Relaxed structures from a DFT study of the step PH3(g) → PH2* + H* (at an adatom and the nearest rest atom (bare Si and bare Si)) on clean Si(111)-2×2 with adatoms

They can include metastable forms, forms that only their symmetry keeps from distorting, and reference structures, such as a clean host or a free molecule. Many lattices were held, and may come from another functional. Learned potentials proposed many of the starting structures, and made any amorphous part.

A slab (15 H, 1 P and 99 Si atoms), relaxed in r2SCAN+rVV10 with the first 36 atoms held:
115
Lattice="13.3149 0 0 6.6575 11.5311 0 0 0 25" pbc="T T F"
H 0 0 4.75
H 6.657 0 4.75
H 3.329 1.922 4.75
H 9.986 1.922 4.75
H 6.658 3.844 4.75
H 13.315 3.844 4.75
H 3.329 5.766 4.75
H 9.986 5.766 4.75
H 6.657 7.687 4.75
H 13.315 7.687 4.75
H 9.986 9.609 4.75
H 16.644 9.609 4.75
Si 0 0 6.24
Si 6.657 0 6.24
Si 3.329 1.922 6.24
Si 9.986 1.922 6.24
Si 6.658 3.844 6.24
Si 13.315 3.844 6.24
Si 3.329 5.766 6.24
Si 9.986 5.766 6.24
Si 6.657 7.687 6.24
Si 13.315 7.687 6.24
Si 9.986 9.609 6.24
Si 16.644 9.609 6.24
Si 2.219 0 7.025
Si 8.877 0 7.025
Si 5.548 1.922 7.025
Si 12.205 1.922 7.025
Si 2.219 3.844 7.025
Si 8.877 3.844 7.025
Si 5.548 5.766 7.025
Si 12.205 5.766 7.025
Si 8.877 7.687 7.025
Si 15.534 7.687 7.025
Si 5.548 9.609 7.025
Si 12.205 9.609 7.025
Si 5.543 1.922 9.333
Si 12.208 5.77 9.334
Si 5.551 9.605 9.334
Si 2.213 0.005 9.388
Si 12.208 1.922 9.385
Si 15.528 3.838 9.388
Si 8.876 3.85 9.385
Si 5.555 5.768 9.388
Si 8.873 7.684 9.389
Si 15.531 7.692 9.389
Si 12.212 9.607 9.388
Si 15.534 11.525 9.385
Si 4.45 0.019 10.14
Si 7.734 1.922 10.127
Si 4.45 3.825 10.139
Si 11.115 3.875 10.137
Si 4.45 7.709 10.15
Si 11.107 7.666 10.149
Si 17.772 11.499 10.137
Si 14.419 1.922 10.203
Si 7.769 5.766 10.204
Si 14.399 5.766 10.151
Si 7.742 9.609 10.151
Si 14.426 9.609 10.204
Si 4.478 0.057 12.494
Si 7.711 1.922 12.465
Si 4.479 3.788 12.493
Si 11.132 3.906 12.478
Si 14.343 5.757 12.508
Si 11.13 7.612 12.507
Si 17.787 7.763 12.507
Si 7.685 9.618 12.509
Si 17.789 11.469 12.478
Si 14.402 1.922 12.577
Si 7.776 5.776 12.579
Si 14.433 9.6 12.579
Si 9.995 1.922 12.9
Si 16.641 5.771 12.927
Si 9.984 9.604 12.928
Si 13.307 0.011 13.422
Si 3.309 1.923 13.357
Si 6.675 3.849 13.371
Si 13.307 3.834 13.422
Si 9.98 5.753 13.42
Si 6.659 7.682 13.408
Si 13.317 7.693 13.408
Si 16.637 9.622 13.42
Si 13.333 11.526 13.372
Si 9.989 1.924 15.133
Si 16.627 5.78 15.204
Si 9.969 9.601 15.205
Si 6.688 0.023 15.768
Si 3.342 1.924 15.751
Si 6.687 3.822 15.767
Si 13.199 3.937 15.83
Si 10.121 5.735 15.826
Si 13.239 7.554 15.814
Si 6.583 7.823 15.814
Si 16.778 9.643 15.826
Si 19.855 11.439 15.83
Si 15.549 3.967 16.335
Si 5.425 5.783 16.332
Si 15.587 7.616 16.32
Si 8.93 7.761 16.32
Si 12.082 9.593 16.333
Si 8.89 11.411 16.335
Si 9.013 0.181 16.392
Si 11.988 1.922 16.394
Si 9.011 3.666 16.392
Si 5.549 1.922 16.515
Si 12.2 5.762 16.923
Si 18.857 9.612 16.923
Si 16.633 5.78 17.612
Si 9.975 9.597 17.612
Si 9.984 1.924 17.812
P 5.712 1.923 18.778
H 4.758 0.882 18.96
H 4.748 2.954 18.961
H 9.966 1.924 19.308

A slab (15 H, 1 P and 99 Si atoms), relaxed in rev-vdW-DF2 with the first 36 atoms held:
115
Lattice="13.3149 0 0 6.6575 11.5311 0 0 0 25" pbc="T T F"
H 0 0 4.75
H 6.657 0 4.75
H 3.329 1.922 4.75
H 9.986 1.922 4.75
H 6.658 3.844 4.75
H 13.315 3.844 4.75
H 3.329 5.766 4.75
H 9.986 5.766 4.75
H 6.657 7.687 4.75
H 13.315 7.687 4.75
H 9.986 9.609 4.75
H 16.644 9.609 4.75
Si 0 0 6.24
Si 6.657 0 6.24
Si 3.329 1.922 6.24
Si 9.986 1.922 6.24
Si 6.658 3.844 6.24
Si 13.315 3.844 6.24
Si 3.329 5.766 6.24
Si 9.986 5.766 6.24
Si 6.657 7.687 6.24
Si 13.315 7.687 6.24
Si 9.986 9.609 6.24
Si 16.644 9.609 6.24
Si 2.219 0 7.025
Si 8.877 0 7.025
Si 5.548 1.922 7.025
Si 12.205 1.922 7.025
Si 2.219 3.844 7.025
Si 8.877 3.844 7.025
Si 5.548 5.766 7.025
Si 12.205 5.766 7.025
Si 8.877 7.687 7.025
Si 15.534 7.687 7.025
Si 5.548 9.609 7.025
Si 12.205 9.609 7.025
Si 5.543 1.922 9.34
Si 12.208 5.771 9.341
Si 5.551 9.604 9.341
Si 2.213 0.006 9.398
Si 12.207 1.922 9.394
Si 15.527 3.838 9.398
Si 8.876 3.851 9.394
Si 5.556 5.769 9.398
Si 8.873 7.684 9.399
Si 15.531 7.692 9.399
Si 12.213 9.606 9.398
Si 15.534 11.525 9.395
Si 7.733 1.922 10.144
Si 4.45 0.019 10.159
Si 14.418 1.922 10.225
Si 4.45 3.824 10.158
Si 11.116 3.877 10.154
Si 7.77 5.766 10.226
Si 14.399 5.766 10.17
Si 4.45 7.71 10.169
Si 11.107 7.665 10.169
Si 7.741 9.61 10.17
Si 14.427 9.609 10.226
Si 17.773 11.498 10.154
Si 4.481 0.061 12.523
Si 7.707 1.923 12.49
Si 4.482 3.784 12.521
Si 11.134 3.912 12.503
Si 14.336 5.757 12.537
Si 11.132 7.607 12.536
Si 17.789 7.769 12.536
Si 7.679 9.619 12.538
Si 17.792 11.464 12.504
Si 14.399 1.923 12.609
Si 7.777 5.778 12.611
Si 14.435 9.599 12.61
Si 9.995 1.922 12.919
Si 16.64 5.772 12.948
Si 9.983 9.603 12.949
Si 3.307 1.923 13.396
Si 6.677 3.85 13.411
Si 13.335 11.525 13.412
Si 13.305 0.011 13.467
Si 13.304 3.834 13.467
Si 9.981 5.752 13.464
Si 6.658 7.683 13.452
Si 13.317 7.693 13.451
Si 16.639 9.624 13.464
Si 9.989 1.924 15.162
Si 16.626 5.782 15.243
Si 9.967 9.6 15.243
Si 6.692 0.021 15.814
Si 3.339 1.925 15.795
Si 6.69 3.824 15.814
Si 13.19 3.945 15.883
Si 10.131 5.733 15.878
Si 13.233 7.543 15.864
Si 6.578 7.833 15.865
Si 16.789 9.645 15.879
Si 19.846 11.432 15.883
Si 9.016 0.182 16.443
Si 11.986 1.923 16.446
Si 9.015 3.664 16.442
Si 15.544 3.969 16.382
Si 5.426 5.786 16.38
Si 15.584 7.621 16.366
Si 8.928 7.757 16.368
Si 12.083 9.59 16.38
Si 8.885 11.411 16.383
Si 5.549 1.922 16.565
Si 12.199 5.763 17.025
Si 18.857 9.612 17.025
Si 16.631 5.782 17.693
Si 9.974 9.596 17.693
Si 9.984 1.924 17.89
P 5.723 1.918 18.845
H 4.752 0.873 19.022
H 4.75 2.959 19.027
H 9.965 1.924 19.399

A slab (15 H, 1 P and 99 Si atoms), relaxed in PBEsol with the first 36 atoms held:
115
Lattice="13.3149 0 0 6.6575 11.5311 0 0 0 25" pbc="T T F"
H 0 0 4.75
H 6.657 0 4.75
H 3.329 1.922 4.75
H 9.986 1.922 4.75
H 6.658 3.844 4.75
H 13.315 3.844 4.75
H 3.329 5.766 4.75
H 9.986 5.766 4.75
H 6.657 7.687 4.75
H 13.315 7.687 4.75
H 9.986 9.609 4.75
H 16.644 9.609 4.75
Si 0 0 6.24
Si 6.657 0 6.24
Si 3.329 1.922 6.24
Si 9.986 1.922 6.24
Si 6.658 3.844 6.24
Si 13.315 3.844 6.24
Si 3.329 5.766 6.24
Si 9.986 5.766 6.24
Si 6.657 7.687 6.24
Si 13.315 7.687 6.24
Si 9.986 9.609 6.24
Si 16.644 9.609 6.24
Si 2.219 0 7.025
Si 8.877 0 7.025
Si 5.548 1.922 7.025
Si 12.205 1.922 7.025
Si 2.219 3.844 7.025
Si 8.877 3.844 7.025
Si 5.548 5.766 7.025
Si 12.205 5.766 7.025
Si 8.877 7.687 7.025
Si 15.534 7.687 7.025
Si 5.548 9.609 7.025
Si 12.205 9.609 7.025
Si 5.543 1.922 9.33
Si 12.209 5.771 9.331
Si 5.551 9.604 9.331
Si 2.213 0.006 9.389
Si 12.207 1.922 9.385
Si 15.528 3.839 9.389
Si 8.877 3.85 9.386
Si 5.555 5.769 9.389
Si 8.874 7.684 9.39
Si 15.531 7.692 9.39
Si 12.213 9.606 9.389
Si 15.534 11.525 9.386
Si 4.451 0.02 10.14
Si 7.732 1.922 10.126
Si 4.451 3.824 10.139
Si 11.116 3.878 10.136
Si 17.773 11.497 10.136
Si 14.418 1.922 10.204
Si 7.769 5.766 10.207
Si 14.398 5.766 10.151
Si 4.45 7.71 10.151
Si 11.108 7.665 10.15
Si 7.741 9.61 10.152
Si 14.427 9.609 10.207
Si 4.483 0.064 12.495
Si 7.703 1.923 12.465
Si 4.484 3.781 12.495
Si 11.137 3.916 12.477
Si 14.333 5.756 12.511
Si 11.135 7.604 12.509
Si 17.791 7.772 12.509
Si 7.675 9.619 12.511
Si 17.794 11.459 12.478
Si 14.4 1.922 12.579
Si 7.776 5.777 12.582
Si 14.433 9.599 12.582
Si 9.997 1.922 12.856
Si 16.641 5.771 12.888
Si 9.983 9.602 12.888
Si 13.307 0.012 13.433
Si 3.305 1.922 13.362
Si 13.307 3.831 13.434
Si 6.678 3.851 13.381
Si 9.978 5.753 13.431
Si 6.66 7.68 13.419
Si 13.318 7.695 13.419
Si 16.635 9.623 13.432
Si 13.335 11.525 13.381
Si 9.99 1.925 15.097
Si 16.624 5.786 15.174
Si 9.967 9.6 15.174
Si 6.692 0.022 15.773
Si 3.338 1.925 15.75
Si 6.69 3.824 15.772
Si 13.191 3.944 15.835
Si 10.132 5.736 15.831
Si 13.235 7.544 15.818
Si 6.579 7.833 15.819
Si 16.789 9.644 15.832
Si 19.846 11.432 15.835
Si 15.546 3.975 16.316
Si 5.42 5.788 16.313
Si 15.587 7.617 16.305
Si 8.932 7.763 16.304
Si 12.078 9.59 16.314
Si 8.886 11.405 16.318
Si 9.021 0.187 16.378
Si 11.982 1.923 16.381
Si 9.02 3.663 16.377
Si 5.547 1.922 16.518
Si 12.2 5.763 16.959
Si 18.857 9.613 16.96
Si 16.632 5.78 17.604
Si 9.975 9.597 17.605
Si 9.985 1.925 17.805
P 5.694 1.922 18.784
H 4.713 0.881 18.932
H 4.711 2.963 18.93
H 9.968 1.925 19.316
